Relaxed structures from a DFT study of an O vacancy in a stack of amorphous Al2O3 between TiN(001) electrodes

They can include metastable forms and reference structures, such as a clean host or a free molecule. Learned potentials proposed many of the starting structures, and made any amorphous part.

A periodic cell (Al68N65O101Ti65), relaxed in r2SCAN:
299
Lattice="10.79 0 0 0 10.79 0 0.0712 -0.8978 25.9764" pbc="T T T"
N 6.681 0.215 0.05
N 8.302 2.705 0.03
Ti 10.288 3.096 0.021
Ti 1.216 5.687 0.023
Ti 9.515 7.308 0.046
N 0.841 7.695 0.018
N 9.127 9.339 0.033
Ti 8.701 0.612 0.061
Ti 2.074 1.428 0.085
Ti 5.514 6.485 0.06
N 7.489 6.898 0.076
Ti 2.906 8.148 0.093
Ti 7.127 8.973 0.131
Ti 0.354 9.694 0.117
Ti 4.644 10.621 0.095
Ti 1.661 3.558 2.045
N 3.744 3.972 2.041
Ti 3.334 6.043 2.011
Ti 6.654 0.248 2.149
N 8.729 0.647 2.143
Ti 0.006 1.076 2.109
N 2.079 1.482 2.103
Ti 4.151 1.9 2.059
N 6.233 2.312 2.08
Ti 8.312 2.725 2.134
N 10.38 3.14 2.086
Ti 5.824 4.387 2.097
N 7.891 4.795 2.106
Ti 9.96 5.2 2.086
N 1.254 5.627 2.069
N 5.41 6.462 2.108
N 9.555 7.282 2.138
Ti 0.853 7.689 2.122
N 2.914 8.119 2.12
Ti 4.989 8.541 2.093
N 7.065 8.952 2.13
N 0.428 9.773 2.15
Ti 2.498 10.19 2.087
N 4.575 10.617 2.115
Ti 7.476 6.866 2.151
Ti 9.146 9.352 2.172
N 6.647 0.247 4.246
N 10.792 1.076 4.221
Ti 2.076 1.49 4.188
N 4.155 1.909 4.198
Ti 6.233 2.323 4.226
N 8.307 2.733 4.221
Ti 10.379 3.154 4.2
N 1.663 3.566 4.193
Ti 3.736 3.982 4.189
N 5.813 4.394 4.196
Ti 7.887 4.805 4.232
N 9.965 5.221 4.205
Ti 1.26 5.643 4.208
N 3.322 6.052 4.194
Ti 5.383 6.465 4.204
N 7.476 6.883 4.246
Ti 2.911 8.124 4.206
N 4.985 8.544 4.199
Ti 0.425 9.783 4.239
N 2.494 10.204 4.207
Ti 4.558 10.626 4.207
Ti 8.729 0.663 4.256
Ti 9.556 7.289 4.262
N 0.831 7.709 4.252
Ti 7.06 8.958 4.259
N 9.132 9.374 4.276
N 4.557 -0.161 6.307
Ti 6.639 0.236 6.346
Ti 10.794 1.09 6.34
N 2.073 1.5 6.3
Ti 4.14 1.928 6.326
N 6.226 2.327 6.3
Ti 8.306 2.74 6.328
N 10.38 3.167 6.345
Ti 1.668 3.588 6.332
N 3.73 3.987 6.277
Ti 5.782 4.397 6.293
N 7.888 4.822 6.323
Ti 9.99 5.247 6.322
N 1.248 5.65 6.324
N 5.388 6.477 6.304
N 2.899 8.133 6.332
Ti 4.968 8.549 6.316
N 7.05 8.966 6.338
N 0.413 9.796 6.343
Ti 2.481 10.215 6.331
N 8.717 0.67 6.364
Ti 3.311 6.043 6.366
Ti 7.473 6.911 6.357
N 9.547 7.306 6.368
Ti 0.827 7.712 6.377
Ti 9.13 9.382 6.376
Ti 4.473 -0.214 8.339
Ti 1.997 1.457 8.34
Ti 6.288 2.406 8.314
Ti 3.799 3.981 8.31
Ti 7.885 4.777 8.343
Ti 5.384 6.479 8.328
Ti 8.796 0.751 8.403
Ti 10.302 3.205 8.427
N 5.816 4.403 8.42
N 9.951 5.261 8.428
Ti 1.216 5.683 8.366
Ti 9.552 7.254 8.389
Ti 2.943 8.201 8.41
N 4.967 8.557 8.441
Ti 6.958 8.97 8.36
Ti 0.455 9.827 8.374
N 6.627 0.261 8.537
N 10.787 1.099 8.503
N 4.142 1.921 8.501
N 8.305 2.759 8.501
N 1.648 3.607 8.509
N 2.465 10.232 8.477
N 3.353 6.053 8.584
N 7.458 6.899 8.604
N 9.124 9.382 8.584
N 0.804 7.721 8.68
Al 6.553 0.376 10.42
Al 4.112 1.942 10.44
O 3.562 3.9 10.44
O 4.64 -0.021 10.471
O 2.179 1.663 10.48
O 6.067 2.252 10.471
Al 1.637 3.623 10.463
O 10.604 3.588 10.546
Al 3.559 5.839 10.496
Al 7.182 6.864 10.491
O 2.78 8.169 10.546
O 7.185 8.873 10.52
O 8.5 0.388 10.597
O 7.807 5.022 10.59
O 5.386 6.437 10.617
Al 9.099 9.373 10.56
O 0.26 9.692 10.603
O 1.605 5.709 10.717
Al 0.898 7.912 10.68
O 9.625 7.556 10.85
Al 1.2 0.308 11.194
Al 6.782 3.67 11.305
Al 9.304 4.361 11.377
Al 3.753 9.422 11.356
O 8.31 2.921 11.929
Al 8.875 1.216 12.142
O 10.697 1.184 12.069
O 6.622 0.107 12.204
O 2.457 10.339 12.215
O 4.345 1.936 12.259
O 1.707 3.512 12.297
O 3.567 6.045 12.313
O 7.231 7.148 12.355
O 5.025 8.655 12.411
Al 6.832 9.059 12.358
Al 1.818 5.968 12.516
Al 5.327 6.501 12.523
O 8.713 9.232 12.541
O 5.931 4.612 12.574
O 0.949 7.605 12.582
O 9.583 5.508 12.748
Al 9.123 7.336 12.697
Al 0.61 2.361 13.133
Al 3.109 2.793 13.056
Al 5.524 0.985 13.241
O 2.031 1.612 13.841
O 8.854 0.693 13.9
O 1.249 5.314 13.979
Al 2.645 -0.15 14.078
O 4.468 -0.054 14.141
O 6.412 2.184 14.084
O 10.105 3.065 14.111
Al 5.733 3.727 14.074
Al 10.426 4.843 14.242
Al 1.279 8.304 14.229
O 5.178 7.026 14.282
O 2.958 8.784 14.324
O 3.942 3.608 14.361
Al 4.76 8.849 14.371
O 6.754 9.396 14.44
Al 8.612 9.689 14.372
O 9.335 7.962 14.528
O 0.776 10.008 14.614
Al 9.172 1.866 15.177
O 6.293 4.778 15.383
O 9.422 5.471 15.547
Al 4.965 5.984 15.621
O 0.881 7.318 15.641
Al 2.851 3.897 15.742
O 3.252 5.596 15.934
O 2.652 0.48 15.989
O 1.143 3.792 16.005
O 8.427 -0.475 16.141
Al 0.931 0.08 16.121
Al 9.93 7.173 16.141
Al 7.951 4.733 16.2
O 10.544 1.432 16.311
O 8.13 2.896 16.258
O 4.924 9.057 16.282
Al 6.52 9.981 16.266
O 5.88 0.929 16.647
Al 4.084 1.161 16.789
Al 1.843 6.218 16.879
O 3.639 2.923 17.031
Al 0.412 2.844 17.239
O 5.217 6.523 17.246
Al 6.852 2.222 17.407
O 7.787 5.71 17.587
Al 4.26 8.004 17.563
O 2.52 7.744 17.66
Al 8.854 9.428 17.695
O 0.21 6.553 17.766
O 1.026 10.111 17.752
O 7.055 9.291 17.885
O 6.077 3.635 18.123
Al 0.846 8.318 18.132
O 1.944 4.903 18.243
Al 6.227 5.431 18.231
O 10.111 3.741 18.335
O 3.854 0.507 18.389
O 1.555 2.122 18.393
Al 2.091 0.451 18.645
O 7.918 1.483 18.695
Al 2.839 3.426 18.664
Al 0.241 5.238 19.076
O 4.781 8.051 19.243
Al 8.953 2.804 19.32
Al 6.334 8.827 19.42
O 9.307 9.811 19.482
O 5.49 5.457 19.83
O 0.546 8.265 19.882
O 5.714 1.851 20.029
O 9.681 6.12 20.031
O 3.756 3.288 20.136
Al 5.736 3.629 20.148
O 7.798 3.836 20.138
O 5.792 -0.528 20.218
Al 4.334 0.642 20.215
Al 7.006 0.752 20.154
O 7.562 7.905 20.214
Al 9.468 7.963 20.247
O 2.461 0.212 20.273
O 10.049 1.891 20.376
Al 4.531 6.784 20.543
O 0.95 4.418 20.582
O 2.804 6.668 20.706
Al 9.684 0.174 20.869
Al 8.682 5.07 21.056
Al 1.757 7.988 21.166
O 8.018 0.329 21.527
Al 0.218 2.998 21.46
Al 1.673 5.365 21.943
O 5.381 7.509 21.905
O 0.175 0.01 22.011
Al 2.027 0.351 21.973
O 3.999 1.06 21.978
O 1.74 2.285 22.047
Al 3.808 3.058 22.035
O 5.605 3.641 21.979
Al 7.307 7.637 22.001
O 9.198 8.151 22.009
O 9.706 4.049 22.064
O 7.518 5.856 22.078
O 2.402 9.293 22.1
O 0.854 6.9 22.243
O 3.254 4.791 22.456
Al 6.627 4.622 23.07
Al 7.43 -0.219 23.245
Al 10.378 7.631 23.232
O 6.858 8.808 23.332
O 0.985 4.396 23.582
Al 5.084 8.145 23.613
Al 4.446 0.856 23.78
O 6.233 0.946 23.811
O 3.585 2.609 23.841
Al 9.819 4.453 23.847
Al 10.734 0.115 23.871
O 1.984 0.332 23.856
O 10.692 2.006 23.931
Al 1.639 2.629 23.912
Al 3.746 5.611 23.921
O 5.499 5.651 23.946
O 3.323 7.377 23.86
Al 2.471 9.184 23.907
O 4.307 9.763 23.907
O 8.977 -0.232 24.01
O 8.001 4.007 23.988
O 9.673 6.256 24.009
O 0.523 8.959 24
N 3.393 5.156 25.716
N 4.246 0.962 25.833
N 10.032 4.281 25.837
N 5.148 7.7 25.794
N 0.076 0.134 25.932
N 1.743 2.641 25.86
N 5.896 3.478 25.927
N 2.549 9.264 25.898
Ti 6.385 1.398 25.957
Ti 3.908 3.045 25.954
Ti 7.902 3.866 25.965

A periodic cell (Al68N65O101Ti65), relaxed in r2SCAN:
299
Lattice="10.79 0 0 0 10.79 0 0.0712 -0.8978 25.9764" pbc="T T T"
N 8.295 2.708 0.032
Ti 10.28 3.099 0.022
Ti 1.208 5.689 0.025
Ti 9.509 7.31 0.049
N 0.835 7.698 0.018
N 9.121 9.341 0.033
N 6.675 0.217 0.05
Ti 8.695 0.613 0.061
Ti 2.067 1.435 0.086
Ti 5.504 6.489 0.063
N 7.481 6.9 0.081
Ti 2.9 8.152 0.095
Ti 7.121 8.975 0.133
Ti 0.348 9.697 0.119
Ti 4.639 10.627 0.096
Ti 1.659 3.555 2.047
N 3.741 3.97 2.043
Ti 3.332 6.041 2.014
N 8.727 0.645 2.145
Ti 10.794 1.073 2.111
N 2.077 1.479 2.104
Ti 4.149 1.899 2.061
N 6.231 2.31 2.083
Ti 8.309 2.722 2.136
N 10.377 3.137 2.086
Ti 5.82 4.384 2.1
N 7.888 4.792 2.108
Ti 9.956 5.198 2.088
N 1.252 5.624 2.069
N 5.407 6.459 2.112
N 9.552 7.279 2.139
Ti 0.851 7.688 2.123
N 2.912 8.117 2.122
Ti 4.987 8.54 2.096
N 7.062 8.95 2.132
Ti 2.497 10.189 2.089
N 4.573 10.615 2.117
Ti 6.652 0.246 2.151
Ti 7.472 6.863 2.153
Ti 9.144 9.349 2.173
N 0.426 9.771 2.151
N 6.65 0.238 4.25
N 10.794 1.067 4.223
Ti 2.079 1.482 4.191
N 4.158 1.901 4.202
Ti 6.235 2.315 4.23
N 8.309 2.724 4.223
Ti 10.38 3.145 4.201
N 1.666 3.557 4.194
Ti 3.739 3.973 4.193
N 5.815 4.386 4.201
Ti 7.888 4.797 4.234
N 9.967 5.212 4.204
Ti 1.263 5.634 4.207
N 3.325 6.044 4.197
Ti 5.385 6.456 4.208
N 7.479 6.875 4.249
Ti 2.914 8.116 4.207
N 4.988 8.536 4.202
Ti 0.427 9.774 4.239
N 2.497 10.195 4.208
Ti 4.561 10.619 4.21
Ti 8.732 0.654 4.259
Ti 9.558 7.28 4.261
N 0.834 7.7 4.251
Ti 7.063 8.95 4.262
N 9.135 9.365 4.278
N 4.565 -0.175 6.31
Ti 10.799 1.073 6.342
N 2.08 1.484 6.299
Ti 4.148 1.916 6.33
N 6.233 2.313 6.305
Ti 8.311 2.723 6.33
N 10.387 3.15 6.345
Ti 1.674 3.573 6.332
N 3.737 3.973 6.284
Ti 5.789 4.385 6.3
N 7.894 4.807 6.328
Ti 9.996 5.23 6.317
N 1.255 5.635 6.321
N 5.395 6.463 6.312
N 2.908 8.118 6.333
Ti 4.978 8.535 6.318
N 7.058 8.951 6.343
N 0.42 9.779 6.346
Ti 2.49 10.199 6.333
Ti 6.647 0.22 6.351
N 8.724 0.654 6.368
Ti 3.32 6.029 6.369
Ti 7.479 6.896 6.36
N 9.554 7.291 6.366
Ti 0.835 7.696 6.375
Ti 9.137 9.367 6.378
Ti 4.488 -0.236 8.341
Ti 2.007 1.424 8.333
Ti 6.302 2.392 8.32
Ti 3.812 3.97 8.322
Ti 7.901 4.761 8.35
Ti 5.402 6.461 8.341
Ti 8.811 0.724 8.409
Ti 10.301 3.188 8.427
N 5.829 4.387 8.433
N 9.963 5.242 8.417
Ti 1.22 5.663 8.358
Ti 9.563 7.234 8.383
Ti 2.953 8.186 8.408
N 4.981 8.539 8.443
Ti 6.977 8.944 8.368
Ti 0.467 9.791 8.381
N 6.64 0.239 8.541
N 10.798 1.075 8.505
N 4.155 1.904 8.506
N 8.315 2.738 8.503
N 1.655 3.582 8.498
N 2.477 10.208 8.483
N 3.36 6.039 8.586
N 7.475 6.875 8.614
N 9.141 9.353 8.593
N 0.82 7.694 8.663
Al 6.577 0.356 10.422
Al 4.135 1.905 10.432
Al 1.643 3.529 10.423
O 3.535 3.898 10.443
O 4.658 -0.043 10.475
O 2.192 1.619 10.472
O 6.096 2.235 10.48
O 10.612 3.574 10.529
Al 3.547 5.88 10.499
Al 7.219 6.837 10.512
O 7.218 8.832 10.532
O 8.519 0.355 10.595
O 7.871 5.011 10.629
O 5.41 6.427 10.624
O 2.817 8.13 10.555
Al 9.133 9.329 10.581
O 0.289 9.618 10.612
O 1.573 5.808 10.741
Al 0.922 7.789 10.692
O 9.662 7.503 10.881
Al 1.216 0.248 11.182
Al 6.831 3.653 11.312
Al 3.775 9.396 11.366
Al 9.368 4.354 11.454
O 10.712 1.132 12.048
O 8.35 2.9 11.95
Al 8.888 1.184 12.137
O 6.646 0.085 12.206
O 4.352 1.912 12.243
O 1.687 3.482 12.237
O 2.473 10.313 12.226
O 3.58 6.024 12.314
O 7.272 7.114 12.38
O 5.052 8.633 12.417
Al 6.864 9.028 12.365
Al 5.347 6.472 12.527
O 5.962 4.598 12.564
Al 1.836 5.903 12.552
O 8.743 9.206 12.552
Al 9.184 7.288 12.744
O 0.962 7.524 12.665
O 9.76 5.469 12.838
Al 3.119 2.806 12.997
Al 0.613 2.323 13.095
Al 5.535 0.97 13.228
O 2.05 1.635 13.835
O 8.862 0.678 13.891
O 1.488 5.082 14.045
Al 2.665 -0.149 14.09
O 4.483 -0.07 14.125
O 6.391 2.183 14.08
O 10.142 3.014 14.116
Al 5.712 3.728 14.065
O 3.916 3.686 14.281
O 5.181 7.006 14.285
Al 1.298 8.297 14.26
O 2.969 8.78 14.347
Al 4.774 8.833 14.373
O 6.762 9.393 14.45
Al 8.613 9.687 14.381
Al 10.601 4.741 14.459
O 9.326 7.97 14.565
O 0.779 9.995 14.641
Al 9.168 1.838 15.184
O 6.274 4.767 15.384
Al 2.627 4.088 15.483
O 9.417 5.475 15.56
Al 4.936 5.966 15.626
O 0.864 7.21 15.585
O 2.658 0.481 15.971
O 0.924 3.963 16.034
O 3.211 5.676 15.954
O 8.416 -0.404 16.14
Al 0.938 0.101 16.13
Al 7.938 4.739 16.182
Al 9.923 7.173 16.151
O 10.555 1.457 16.323
O 8.13 2.899 16.251
O 4.924 9.06 16.278
Al 6.492 10.021 16.26
O 5.836 0.975 16.628
Al 4.033 1.303 16.739
O 3.473 3.041 16.859
Al 1.823 6.272 16.933
O 5.196 6.528 17.244
Al 0.346 2.889 17.267
Al 6.836 2.241 17.395
Al 4.243 8.014 17.547
O 7.764 5.702 17.58
O 2.487 7.814 17.659
Al 8.845 9.483 17.689
O 0.181 6.626 17.792
O 1.028 10.171 17.775
O 7.049 9.325 17.871
O 6.019 3.635 18.109
Al 6.202 5.433 18.221
Al 0.822 8.389 18.177
O 1.904 4.961 18.262
O 3.829 0.713 18.376
O 1.521 2.192 18.386
O 10.065 3.782 18.374
Al 2.081 0.536 18.648
Al 2.842 3.484 18.578
O 7.892 1.51 18.696
Al 0.214 5.279 19.097
O 4.767 8.072 19.226
Al 8.914 2.832 19.343
Al 6.315 8.856 19.4
O 9.292 9.841 19.481
O 5.473 5.483 19.823
O 0.521 8.306 19.916
O 9.652 6.157 20.043
O 5.72 1.891 20.08
O 3.733 3.315 20.09
O 7.758 3.873 20.141
O 5.756 -0.49 20.17
Al 4.32 0.713 20.197
Al 6.989 0.77 20.157
Al 5.706 3.662 20.153
O 7.54 7.946 20.217
O 2.466 0.215 20.258
Al 9.443 7.997 20.26
O 10.02 1.913 20.385
Al 4.514 6.813 20.532
O 0.915 4.454 20.6
O 2.79 6.702 20.697
Al 9.668 0.194 20.875
Al 8.656 5.097 21.061
Al 1.746 8.009 21.18
O 7.997 0.33 21.528
Al 0.198 3.023 21.462
O 5.362 7.533 21.9
O 0.168 0.027 22.006
Al 2.024 0.364 21.963
O 3.978 1.087 21.973
O 1.728 2.305 22.037
Al 3.775 3.082 22.024
O 5.567 3.68 21.982
Al 1.639 5.379 21.964
Al 7.283 7.661 21.999
O 9.175 8.172 22.02
O 9.673 4.062 22.064
O 7.495 5.882 22.084
O 2.396 9.314 22.107
O 0.841 6.923 22.256
O 3.228 4.813 22.455
Al 6.606 4.641 23.071
Al 10.358 7.649 23.24
Al 7.417 -0.209 23.251
O 6.839 8.821 23.338
O 0.961 4.401 23.576
Al 5.068 8.158 23.611
Al 4.433 0.875 23.776
O 6.221 0.959 23.811
O 3.569 2.627 23.839
Al 9.798 4.462 23.847
Al 10.726 0.124 23.869
O 1.975 0.353 23.855
O 10.679 2.013 23.929
Al 1.627 2.63 23.91
Al 3.733 5.624 23.92
O 3.312 7.391 23.863
Al 2.462 9.2 23.911
O 4.296 9.778 23.908
O 8.969 -0.225 24.009
O 7.979 4.019 23.989
O 5.486 5.674 23.95
O 9.66 6.266 24.01
O 0.512 8.975 24.001
N 3.384 5.161 25.716
N 4.239 0.969 25.833
N 10.022 4.284 25.836
N 5.139 7.705 25.801
N 10.859 0.139 25.933
N 1.733 2.645 25.86
N 5.888 3.482 25.93
N 2.542 9.271 25.899
Ti 6.377 1.4 25.958
Ti 3.9 3.051 25.954
Ti 7.892 3.868 25.966

A periodic cell (Al68N65O101Ti65), relaxed in HSE06:
299
Lattice="10.79 0 0 0 10.79 0 0.0712 -0.8978 25.9764" pbc="T T T"
Ti 6.314 2.335 0.018
Ti 3.853 3.932 0.008
Ti 7.805 4.774 0.018
N 0.836 7.705 0.023
N 9.11 9.352 0.049
N 6.681 0.215 0.07
Ti 8.685 0.603 0.092
Ti 2.062 1.422 0.119
N 8.298 2.715 0.051
Ti 10.264 3.105 0.058
Ti 1.223 5.715 0.061
Ti 5.489 6.461 0.094
N 7.475 6.913 0.119
Ti 9.543 7.34 0.075
Ti 2.861 8.176 0.119
Ti 0.334 9.691 0.144
Ti 4.662 10.655 0.126
Ti 7.143 8.967 0.168
Ti 3.333 6.05 2.004
Ti 0.03 1.112 2.129
N 2.076 1.483 2.125
Ti 4.118 1.9 2.064
N 6.229 2.315 2.096
Ti 8.343 2.721 2.144
N 10.374 3.148 2.098
Ti 1.628 3.568 2.066
N 3.74 3.979 2.055
Ti 5.83 4.41 2.118
N 7.887 4.797 2.124
Ti 9.954 5.184 2.112
N 1.249 5.636 2.088
N 5.409 6.465 2.129
N 9.551 7.282 2.149
Ti 0.854 7.678 2.13
N 2.912 8.119 2.136
Ti 5.004 8.542 2.133
Ti 2.522 10.189 2.079
N 4.566 10.621 2.135
Ti 6.627 0.232 2.166
N 8.73 0.655 2.156
Ti 7.465 6.889 2.168
N 7.062 8.958 2.153
Ti 9.126 9.358 2.193
N 0.431 9.775 2.163
Ti 4.546 -0.142 4.202
N 10.786 1.073 4.225
Ti 2.063 1.455 4.186
N 4.151 1.903 4.208
Ti 6.258 2.339 4.231
N 8.309 2.726 4.221
Ti 10.343 3.16 4.181
N 1.661 3.561 4.197
Ti 3.773 3.955 4.196
N 5.806 4.39 4.206
Ti 7.849 4.78 4.244
N 9.964 5.216 4.202
Ti 1.29 5.669 4.206
N 3.324 6.047 4.199
Ti 5.359 6.438 4.203
N 7.473 6.883 4.247
N 0.827 7.701 4.249
Ti 2.89 8.15 4.208
N 4.987 8.543 4.201
Ti 0.442 9.757 4.235
N 2.497 10.207 4.207
N 6.647 0.239 4.254
Ti 8.734 0.668 4.268
Ti 9.568 7.283 4.27
Ti 7.058 8.957 4.27
N 9.126 9.371 4.287
N 4.56 -0.169 6.303
Ti 6.644 0.185 6.343
Ti 10.794 1.083 6.326
N 2.074 1.487 6.283
Ti 4.128 1.951 6.33
N 6.22 2.318 6.29
Ti 8.296 2.721 6.335
N 10.379 3.155 6.338
Ti 1.68 3.575 6.31
N 3.728 3.977 6.262
Ti 5.755 4.404 6.284
N 7.884 4.815 6.317
Ti 10.018 5.237 6.298
N 1.244 5.638 6.292
N 5.381 6.463 6.3
N 9.562 7.29 6.344
N 2.898 8.115 6.323
Ti 4.988 8.524 6.292
N 7.052 8.945 6.331
N 0.41 9.786 6.33
N 8.718 0.658 6.356
Ti 3.288 5.993 6.373
Ti 7.488 6.93 6.362
Ti 0.82 7.696 6.374
Ti 9.113 9.364 6.355
Ti 2.487 10.216 6.35
Ti 4.448 -0.238 8.322
Ti 1.984 1.392 8.309
Ti 6.316 2.4 8.295
Ti 3.812 3.956 8.292
Ti 7.886 4.739 8.32
Ti 1.228 5.683 8.322
Ti 5.39 6.453 8.313
Ti 9.54 7.219 8.345
Ti 6.949 8.958 8.341
Ti 8.813 0.749 8.377
Ti 10.264 3.223 8.406
N 5.813 4.389 8.411
N 9.954 5.246 8.392
Ti 2.944 8.222 8.382
N 4.979 8.54 8.419
Ti 0.489 9.764 8.355
N 6.63 0.242 8.514
N 10.79 1.077 8.472
N 4.143 1.902 8.48
N 8.316 2.732 8.507
N 1.642 3.589 8.466
N 2.462 10.212 8.501
N 3.358 6.041 8.563
N 7.455 6.879 8.585
N 0.807 7.689 8.628
N 9.131 9.354 8.558
O 4.652 -0.044 10.446
Al 6.567 0.366 10.394
O 2.178 1.616 10.436
Al 4.123 1.913 10.405
Al 1.635 3.515 10.391
O 3.519 3.896 10.407
O 6.087 2.241 10.453
O 10.604 3.581 10.492
Al 3.53 5.876 10.473
Al 7.201 6.833 10.483
O 2.807 8.136 10.524
O 7.216 8.823 10.495
Al 9.126 9.328 10.54
O 8.51 0.354 10.569
O 7.863 5.007 10.601
O 5.399 6.424 10.597
O 0.284 9.622 10.577
O 1.563 5.825 10.725
Al 0.916 7.788 10.674
O 9.674 7.513 10.865
Al 1.211 0.246 11.156
Al 6.827 3.65 11.295
Al 3.766 9.397 11.344
Al 9.362 4.354 11.427
O 8.349 2.897 11.925
O 10.705 1.129 12.028
Al 8.882 1.177 12.119
O 6.636 0.082 12.176
O 4.338 1.916 12.215
O 1.677 3.463 12.209
O 2.465 10.313 12.203
O 3.573 6.02 12.285
O 7.265 7.114 12.346
Al 6.857 9.025 12.322
O 5.048 8.629 12.39
O 5.955 4.596 12.543
Al 1.83 5.912 12.534
Al 5.336 6.473 12.501
O 8.722 9.205 12.533
Al 9.176 7.295 12.717
O 0.967 7.53 12.659
O 9.748 5.469 12.812
Al 3.105 2.8 12.983
Al 0.607 2.314 13.079
Al 5.521 0.967 13.196
O 2.042 1.629 13.821
O 8.862 0.675 13.879
O 6.372 2.182 14.045
Al 5.7 3.726 14.042
O 1.476 5.075 14.017
Al 2.663 -0.154 14.076
O 4.478 -0.075 14.096
O 10.142 3.008 14.106
O 3.904 3.676 14.271
O 5.173 7.001 14.264
Al 1.306 8.297 14.256
O 2.977 8.78 14.33
Al 10.593 4.742 14.434
Al 4.781 8.836 14.357
O 6.749 9.396 14.445
Al 8.59 9.683 14.366
O 9.329 7.975 14.542
O 0.807 9.998 14.649
Al 9.179 1.826 15.18
O 6.267 4.76 15.363
Al 2.628 4.08 15.485
O 9.413 5.477 15.542
Al 4.933 5.964 15.609
O 0.868 7.21 15.582
O 3.206 5.669 15.945
O 2.676 0.492 15.969
O 0.926 3.965 16.026
O 8.408 -0.411 16.131
Al 0.962 0.104 16.138
Al 9.927 7.179 16.13
O 8.129 2.889 16.24
Al 7.932 4.731 16.163
O 10.567 1.456 16.322
O 4.93 9.05 16.274
Al 6.49 10.021 16.258
O 5.834 0.978 16.634
Al 4.034 1.315 16.755
O 3.47 3.047 16.867
Al 1.82 6.264 16.933
O 5.192 6.511 17.231
Al 0.352 2.898 17.267
Al 6.843 2.239 17.4
Al 4.257 8.001 17.545
O 7.753 5.685 17.56
O 2.5 7.8 17.66
Al 8.846 9.479 17.686
O 0.189 6.633 17.797
O 1.055 10.166 17.782
O 7.054 9.333 17.874
O 6.021 3.625 18.118
Al 6.199 5.418 18.213
Al 0.846 8.382 18.191
O 1.894 4.949 18.267
O 3.828 0.742 18.397
O 1.518 2.192 18.389
O 10.07 3.779 18.384
Al 2.84 3.478 18.589
Al 2.085 0.543 18.667
O 7.89 1.523 18.716
Al 0.215 5.28 19.109
O 4.792 8.068 19.22
Al 8.914 2.844 19.361
Al 6.324 8.875 19.406
O 9.302 9.845 19.492
O 5.475 5.487 19.819
O 0.533 8.306 19.929
O 5.728 1.909 20.125
O 3.731 3.312 20.105
O 9.653 6.165 20.053
O 5.751 -0.469 20.162
Al 4.318 0.748 20.219
Al 6.989 0.783 20.177
Al 5.706 3.677 20.176
O 7.766 3.89 20.158
O 7.545 7.97 20.236
O 2.47 0.241 20.281
Al 9.451 8.007 20.275
O 10.007 1.926 20.416
Al 4.53 6.825 20.541
O 0.905 4.462 20.626
O 2.811 6.724 20.712
Al 9.663 0.202 20.895
Al 8.663 5.11 21.081
Al 1.755 8.009 21.203
O 7.992 0.33 21.548
Al 0.188 3.031 21.495
O 5.367 7.538 21.92
O 0.159 0.046 22.033
Al 2.017 0.378 21.988
O 3.977 1.106 21.999
O 5.562 3.711 22.004
Al 1.618 5.366 22.011
Al 7.284 7.676 22.013
O 9.184 8.17 22.036
O 1.719 2.317 22.071
Al 3.775 3.094 22.054
O 9.67 4.077 22.098
O 7.501 5.896 22.104
O 2.383 9.326 22.131
O 0.849 6.926 22.279
O 3.217 4.822 22.49
Al 6.61 4.666 23.095
Al 7.414 -0.199 23.284
Al 10.365 7.656 23.261
O 6.838 8.834 23.349
O 0.954 4.407 23.605
Al 5.071 8.164 23.641
Al 4.433 0.883 23.802
O 6.219 0.967 23.848
Al 10.723 0.138 23.9
O 1.972 0.365 23.881
Al 1.624 2.633 23.947
O 3.571 2.634 23.871
Al 9.798 4.474 23.884
Al 3.735 5.638 23.948
O 3.314 7.403 23.898
Al 2.463 9.217 23.933
O 4.298 9.787 23.936
O 8.964 -0.212 24.047
O 10.676 2.023 23.969
O 7.976 4.043 24.027
O 5.488 5.688 23.984
O 9.668 6.28 24.047
O 0.509 8.984 24.032
N 3.384 5.169 25.742
N 5.149 7.721 25.833
N 4.24 0.973 25.859
N 1.741 2.647 25.892
N 5.886 3.49 25.941
N 10.033 4.289 25.871
N 2.542 9.288 25.917
N 10.856 0.15 25.963
